Relaxed structures from a DFT study of Cr on Al's site in Al3Sc (Pm-3m)

They can include metastable forms and reference structures, such as a clean host or a free molecule. Learned potentials proposed many of the starting structures, and made any amorphous part.

A periodic cell (Al80CrSc27, net moment 3 μB), relaxed in PBEsol:
108
Lattice="12.2129 0 0 0 12.2129 0 0 0 12.2129" pbc="T T T"
Sc 4.071 0.002 0.002
Sc 8.142 0.002 0.002
Al 6.106 2.035 0.001
Sc 4.071 4.069 0.002
Sc 8.142 4.069 0.002
Al 2.037 6.103 0.008
Al 6.106 6.107 0.002
Al 10.176 6.103 0.008
Sc 0 8.142 0.003
Sc 4.067 8.142 0.002
Sc 8.146 8.142 0.002
Al 2.037 10.181 0.008
Al 6.106 10.177 0.002
Al 10.176 10.181 0.008
Al 1.979 2.035 0.061
Al 10.234 2.035 0.061
Al 6.106 0.001 2.035
Al 1.979 0.061 2.035
Al 10.234 0.061 2.035
Cr 0 2.035 2.035
Al 4.071 2.035 2.035
Al 8.142 2.035 2.035
Al 1.979 4.01 2.035
Al 10.234 4.01 2.035
Al 6.106 4.07 2.035
Al 0 6.104 2.035
Al 4.063 6.099 2.035
Al 8.15 6.099 2.035
Al 2.035 8.142 2.035
Al 6.106 8.142 2.035
Al 10.178 8.142 2.035
Al 0 10.18 2.035
Al 4.063 10.185 2.035
Al 8.15 10.185 2.035
Al 1.979 2.035 4.01
Al 10.234 2.035 4.01
Sc 4.071 0.002 4.069
Sc 8.142 0.002 4.069
Al 6.106 2.035 4.07
Sc 0 4.1 4.1
Sc 4.071 4.069 4.069
Sc 8.142 4.069 4.069
Al 2.037 6.103 4.063
Al 6.106 6.107 4.069
Al 10.176 6.103 4.063
Sc 0 8.142 4.068
Sc 4.067 8.142 4.069
Sc 8.146 8.142 4.069
Al 2.037 10.181 4.063
Al 6.106 10.177 4.069
Al 10.176 10.181 4.063
Sc 0 12.184 4.1
Al 2.037 0.008 6.103
Al 6.106 0.002 6.107
Al 10.176 0.008 6.103
Al 0 2.035 6.104
Al 4.063 2.035 6.099
Al 8.15 2.035 6.099
Al 2.037 4.063 6.103
Al 6.106 4.069 6.107
Al 10.176 4.063 6.103
Al 0 6.11 6.11
Al 4.072 6.106 6.106
Al 8.141 6.106 6.106
Al 2.036 8.142 6.107
Al 6.106 8.142 6.104
Al 10.177 8.142 6.107
Al 0 10.174 6.11
Al 4.072 10.178 6.106
Al 8.141 10.178 6.106
Sc 0 0.003 8.142
Sc 4.067 0.002 8.142
Sc 8.146 0.002 8.142
Al 2.035 2.035 8.142
Al 6.106 2.035 8.142
Al 10.178 2.035 8.142
Sc 0 4.068 8.142
Sc 4.067 4.069 8.142
Sc 8.146 4.069 8.142
Al 2.036 6.107 8.142
Al 6.106 6.104 8.142
Al 10.177 6.107 8.142
Sc 0 8.142 8.142
Sc 4.075 8.142 8.142
Sc 8.138 8.142 8.142
Al 2.036 10.177 8.142
Al 6.106 10.18 8.142
Al 10.177 10.177 8.142
Al 2.037 0.008 10.181
Al 6.106 0.002 10.177
Al 10.176 0.008 10.181
Al 0 2.035 10.18
Al 4.063 2.035 10.185
Al 8.15 2.035 10.185
Al 2.037 4.063 10.181
Al 6.106 4.069 10.177
Al 10.176 4.063 10.181
Al 0 6.11 10.174
Al 4.072 6.106 10.178
Al 8.141 6.106 10.178
Al 2.036 8.142 10.177
Al 6.106 8.142 10.18
Al 10.177 8.142 10.177
Al 0 10.174 10.174
Al 4.072 10.178 10.178
Al 8.141 10.178 10.178
Sc 0 4.1 12.184
Sc 0 12.184 12.184

A periodic cell (Al80CrSc27, net moment 4 μB), relaxed in r2SCAN:
108
Lattice="12.2589 0 0 0 12.2589 0 0 0 12.2589" pbc="T T T"
Sc 4.088 0.001 0.001
Sc 8.171 0.001 0.001
Al 2.01 2.043 0.034
Al 6.129 2.043 0.001
Al 10.249 2.043 0.034
Sc 4.088 4.086 0.001
Sc 8.171 4.086 0.001
Al 2.046 6.129 0.004
Al 6.129 6.13 0.002
Al 10.213 6.129 0.004
Sc 0 8.173 0.002
Sc 4.085 8.173 0.001
Sc 8.174 8.173 0.001
Al 2.046 10.216 0.004
Al 6.129 10.216 0.002
Al 10.213 10.216 0.004
Al 2.01 0.034 2.043
Al 6.129 0.001 2.043
Al 10.249 0.034 2.043
Cr 0 2.043 2.043
Al 4.091 2.043 2.043
Al 8.168 2.043 2.043
Al 2.01 4.053 2.043
Al 6.129 4.085 2.043
Al 10.249 4.053 2.043
Al 0 6.125 2.043
Al 4.081 6.125 2.043
Al 8.178 6.125 2.043
Al 2.044 8.173 2.043
Al 6.129 8.173 2.043
Al 10.215 8.173 2.043
Al 0 10.22 2.043
Al 4.081 10.22 2.043
Al 8.178 10.22 2.043
Sc 4.088 0.001 4.086
Sc 8.171 0.001 4.086
Al 2.01 2.043 4.053
Al 6.129 2.043 4.085
Al 10.249 2.043 4.053
Sc 0 4.12 4.12
Sc 4.088 4.086 4.086
Sc 8.171 4.086 4.086
Al 2.046 6.129 4.082
Al 6.129 6.13 4.084
Al 10.213 6.129 4.082
Sc 0 8.173 4.084
Sc 4.085 8.173 4.085
Sc 8.174 8.173 4.085
Al 2.046 10.216 4.082
Al 6.129 10.216 4.084
Al 10.213 10.216 4.082
Sc 0 12.225 4.12
Al 2.046 0.004 6.129
Al 6.129 0.002 6.13
Al 10.213 0.004 6.129
Al 0 2.043 6.125
Al 4.081 2.043 6.125
Al 8.178 2.043 6.125
Al 2.046 4.082 6.129
Al 6.129 4.084 6.13
Al 10.213 4.082 6.129
Al 0 6.137 6.137
Al 4.087 6.129 6.129
Al 8.172 6.129 6.129
Al 2.045 8.173 6.131
Al 6.129 8.173 6.128
Al 10.214 8.173 6.131
Al 0 10.208 6.137
Al 4.087 10.216 6.129
Al 8.172 10.216 6.129
Sc 0 0.002 8.173
Sc 4.085 0.001 8.173
Sc 8.174 0.001 8.173
Al 2.044 2.043 8.173
Al 6.129 2.043 8.173
Al 10.215 2.043 8.173
Sc 0 4.084 8.173
Sc 4.085 4.085 8.173
Sc 8.174 4.085 8.173
Al 2.045 6.131 8.173
Al 6.129 6.128 8.173
Al 10.214 6.131 8.173
Sc 0 8.173 8.173
Sc 4.091 8.173 8.173
Sc 8.168 8.173 8.173
Al 2.045 10.214 8.173
Al 6.129 10.217 8.173
Al 10.214 10.214 8.173
Al 2.046 0.004 10.216
Al 6.129 0.002 10.216
Al 10.213 0.004 10.216
Al 0 2.043 10.22
Al 4.081 2.043 10.22
Al 8.178 2.043 10.22
Al 2.046 4.082 10.216
Al 6.129 4.084 10.216
Al 10.213 4.082 10.216
Al 0 6.137 10.208
Al 4.087 6.129 10.216
Al 8.172 6.129 10.216
Al 2.045 8.173 10.214
Al 6.129 8.173 10.217
Al 10.214 8.173 10.214
Al 0 10.208 10.208
Al 4.087 10.216 10.216
Al 8.172 10.216 10.216
Sc 0 4.12 12.225
Sc 0 12.225 12.225

A periodic cell (Al80CrSc27, net moment 3.5 μB), relaxed in RPBE:
108
Lattice="12.4127 0 0 0 12.4127 0 0 0 12.4127" pbc="T T T"
Sc 4.139 0.001 0.001
Sc 8.274 0.001 0.001
Al 2.024 2.069 0.048
Al 6.206 2.069 0
Al 10.388 2.069 0.048
Sc 4.139 4.136 0.001
Sc 8.274 4.136 0.001
Al 2.071 6.204 0.006
Al 6.206 6.207 0.002
Al 10.341 6.204 0.006
Sc 0 8.275 0.002
Sc 4.135 8.275 0.001
Sc 8.278 8.275 0.001
Al 2.071 10.346 0.006
Al 6.206 10.343 0.002
Al 10.341 10.346 0.006
Al 2.024 0.048 2.069
Al 6.206 0 2.069
Al 10.388 0.048 2.069
Cr 0 2.069 2.069
Al 4.142 2.069 2.069
Al 8.271 2.069 2.069
Al 2.024 4.09 2.069
Al 6.206 4.137 2.069
Al 10.388 4.09 2.069
Al 0 6.203 2.069
Al 4.13 6.2 2.069
Al 8.282 6.2 2.069
Al 2.069 8.275 2.069
Al 6.206 8.275 2.069
Al 10.344 8.275 2.069
Al 0 10.348 2.069
Al 4.13 10.35 2.069
Al 8.282 10.35 2.069
Sc 4.139 0.001 4.136
Sc 8.274 0.001 4.136
Al 2.024 2.069 4.09
Al 6.206 2.069 4.137
Al 10.388 2.069 4.09
Sc 4.139 4.136 4.136
Sc 8.274 4.136 4.136
Al 2.071 6.204 4.132
Al 6.206 6.207 4.136
Al 10.341 6.204 4.132
Sc 0 8.275 4.135
Sc 4.135 8.275 4.136
Sc 8.278 8.275 4.136
Al 2.071 10.346 4.132
Al 6.206 10.343 4.136
Al 10.341 10.346 4.132
Sc 0 4.172 4.172
Sc 0 12.378 4.172
Al 2.071 0.006 6.204
Al 6.206 0.002 6.207
Al 10.341 0.006 6.204
Al 0 2.069 6.203
Al 4.13 2.069 6.2
Al 8.282 2.069 6.2
Al 2.071 4.132 6.204
Al 6.206 4.136 6.207
Al 10.341 4.132 6.204
Al 0 6.212 6.212
Al 4.138 6.206 6.206
Al 8.274 6.206 6.206
Al 2.07 8.275 6.208
Al 6.206 8.275 6.205
Al 10.343 8.275 6.208
Al 0 10.338 6.212
Al 4.138 10.344 6.206
Al 8.274 10.344 6.206
Sc 0 0.002 8.275
Sc 4.135 0.001 8.275
Sc 8.278 0.001 8.275
Al 2.069 2.069 8.275
Al 6.206 2.069 8.275
Al 10.344 2.069 8.275
Sc 0 4.135 8.275
Sc 4.135 4.136 8.275
Sc 8.278 4.136 8.275
Al 2.07 6.208 8.275
Al 6.206 6.205 8.275
Al 10.343 6.208 8.275
Sc 0 8.275 8.275
Sc 4.143 8.275 8.275
Sc 8.27 8.275 8.275
Al 2.07 10.343 8.275
Al 6.206 10.346 8.275
Al 10.343 10.343 8.275
Al 2.071 0.006 10.346
Al 6.206 0.002 10.343
Al 10.341 0.006 10.346
Al 0 2.069 10.348
Al 4.13 2.069 10.35
Al 8.282 2.069 10.35
Al 2.071 4.132 10.346
Al 6.206 4.136 10.343
Al 10.341 4.132 10.346
Al 0 6.212 10.338
Al 4.138 6.206 10.344
Al 8.274 6.206 10.344
Al 2.07 8.275 10.343
Al 6.206 8.275 10.346
Al 10.343 8.275 10.343
Al 0 10.338 10.338
Al 4.138 10.344 10.344
Al 8.274 10.344 10.344
Sc 0 4.172 12.378
Sc 0 12.378 12.378
